Relaxed structures: V9S8

One point defect at a time was put into V9S8: V vacancy (site 5 of 9); V vacancy (site 9 of 9). The perfect cell has 34 atoms. Its lattice was held, and the atoms relaxed.

A neutral V vacancy (site 5 of 9) in V9S8 (P1), 34-atom cell, relaxed in r2SCAN:
33
Lattice="-4.8047 6.2476 0.0594 4.8202 0.2003 -6.3 -3.2177 -6.0534 -6.3624" pbc="T T T"
V -0.005 -2.023 -11.145
S -1.643 -0.31 -11
S -0.045 -2.905 -8.975
S -3.226 -2.878 -8.941
V -4.854 -1.181 -8.878
V -1.6 -1.158 -8.883
V 1.517 -1.166 -8.886
S -1.65 3.353 -8.851
S -1.654 -5.803 -8.192
S -0.035 0.499 -8.116
S -3.246 0.449 -8
V -1.636 -3.66 -7.366
V -0.004 2.65 -7.248
V -3.202 -1.687 -6.86
V -0.013 -1.711 -6.848
V -1.693 4.56 -6.786
V -7.921 0.155 -6.376
V -5.006 0.161 -6.375
V -1.556 0.238 -6.342
V 1.482 0.253 -6.314
S -3.271 -3.793 -5.661
S -4.848 2.435 -5.559
S 1.572 2.488 -5.55
S -1.661 2.493 -5.546
V -1.652 -2.264 -4.806
S -0.063 -0.462 -4.668
S -3.223 -0.443 -4.741
V -3.253 4.025 -4.744
V -0.059 4.002 -4.74
S -1.641 5.795 -4.648
V -0.052 -1.394 -2.574
S -3.226 3.205 -2.528
S -1.647 0.236 -1.692

A neutral V vacancy (site 5 of 9) in V9S8 (P1), 34-atom cell, relaxed in PBEsol:
33
Lattice="-4.7194 6.1939 0.0762 4.7325 0.1794 -6.2431 -3.1583 -6.0171 -6.3233" pbc="T T T"
V -0.038 -2.031 -11.043
S -1.62 -0.304 -10.901
S -3.177 -2.902 -8.863
S -0.043 -2.918 -8.887
V -4.772 -1.185 -8.805
V -1.586 -1.175 -8.811
V 1.511 -1.18 -8.821
S -1.616 3.268 -8.76
S -1.63 -5.782 -8.138
S -0.031 0.463 -8.058
S -3.191 0.431 -7.958
V -1.609 -3.663 -7.295
V -0.006 2.572 -7.172
V -3.171 -1.695 -6.81
V 0.002 -1.723 -6.793
V -1.669 4.49 -6.721
V -7.811 0.19 -6.305
V -4.897 0.18 -6.31
V -1.539 0.243 -6.291
V 1.477 0.25 -6.266
S -3.228 -3.771 -5.606
S -4.752 2.397 -5.483
S 1.559 2.429 -5.471
S -1.635 2.452 -5.478
V -1.616 -2.252 -4.763
S -3.171 -0.44 -4.713
V -0.024 3.946 -4.692
V -3.201 3.971 -4.679
S -0.059 -0.452 -4.636
S -1.599 5.735 -4.603
V -0.043 -1.395 -2.559
S -3.162 3.142 -2.494
S -1.616 0.232 -1.715

A neutral V vacancy (site 9 of 9) in V9S8 (P1), 34-atom cell, relaxed in r2SCAN:
33
Lattice="-4.8047 6.2476 0.0594 4.8202 0.2003 -6.3 -3.2177 -6.0534 -6.3624" pbc="T T T"
V -0.089 -1.988 -11.148
S -1.674 -0.214 -10.984
S -0.032 -2.894 -8.947
S -3.248 -2.842 -8.902
V -4.878 -1.165 -8.852
V -1.629 -1.191 -8.901
V 1.584 -1.174 -8.892
S -1.613 3.34 -8.906
S -1.687 -5.777 -8.155
S -0.012 0.435 -8.133
S -3.248 0.385 -8.002
V -1.656 -3.629 -7.308
V -0.04 2.586 -7.277
V 0.034 -1.712 -6.845
V -1.63 4.539 -6.801
V -4.914 0.209 -6.366
V -1.564 0.173 -6.38
V 1.525 0.219 -6.33
S -3.26 -3.742 -5.631
S -4.808 2.465 -5.563
S -1.633 2.464 -5.536
S 1.588 2.473 -5.546
V -1.649 -2.248 -4.84
S -3.249 -0.514 -4.748
S -0.034 -0.434 -4.696
V -3.226 4.021 -4.735
V -0.008 3.994 -4.738
S -1.626 5.78 -4.629
V -0.037 -1.376 -2.593
S -3.241 3.147 -2.543
S -1.647 0.239 -1.742
V -3.291 4.364 -0.463
V -0.031 0.063 -0.021

A neutral V vacancy (site 9 of 9) in V9S8 (P1), 34-atom cell, relaxed in PBEsol:
33
Lattice="-4.7194 6.1939 0.0762 4.7325 0.1794 -6.2431 -3.1583 -6.0171 -6.3233" pbc="T T T"
V -0.061 -2.01 -11.039
S -1.636 -0.243 -10.898
S -0.036 -2.911 -8.863
S -3.195 -2.877 -8.83
V -4.772 -1.179 -8.787
V -1.62 -1.205 -8.82
V 1.557 -1.189 -8.817
S -1.594 3.256 -8.805
S -1.644 -5.761 -8.121
S -0.026 0.404 -8.067
S -3.19 0.399 -7.983
V -1.623 -3.648 -7.256
V -0.042 2.522 -7.189
V 0.037 -1.723 -6.789
V -1.622 4.473 -6.733
V -3.187 -5.94 -6.355
V -4.802 0.225 -6.309
V -1.563 0.203 -6.32
V 1.505 0.229 -6.276
S -3.207 -3.741 -5.578
S -4.72 2.431 -5.488
S -1.623 2.423 -5.467
S 1.566 2.432 -5.47
V -1.634 -2.246 -4.79
S -3.186 -0.491 -4.71
S -0.045 -0.433 -4.664
V -0.02 3.94 -4.678
V -3.168 3.979 -4.666
S -1.597 5.738 -4.585
V -0.04 -1.382 -2.579
S -3.177 3.092 -2.499
S -1.615 0.242 -1.748
V -3.198 4.315 -0.451
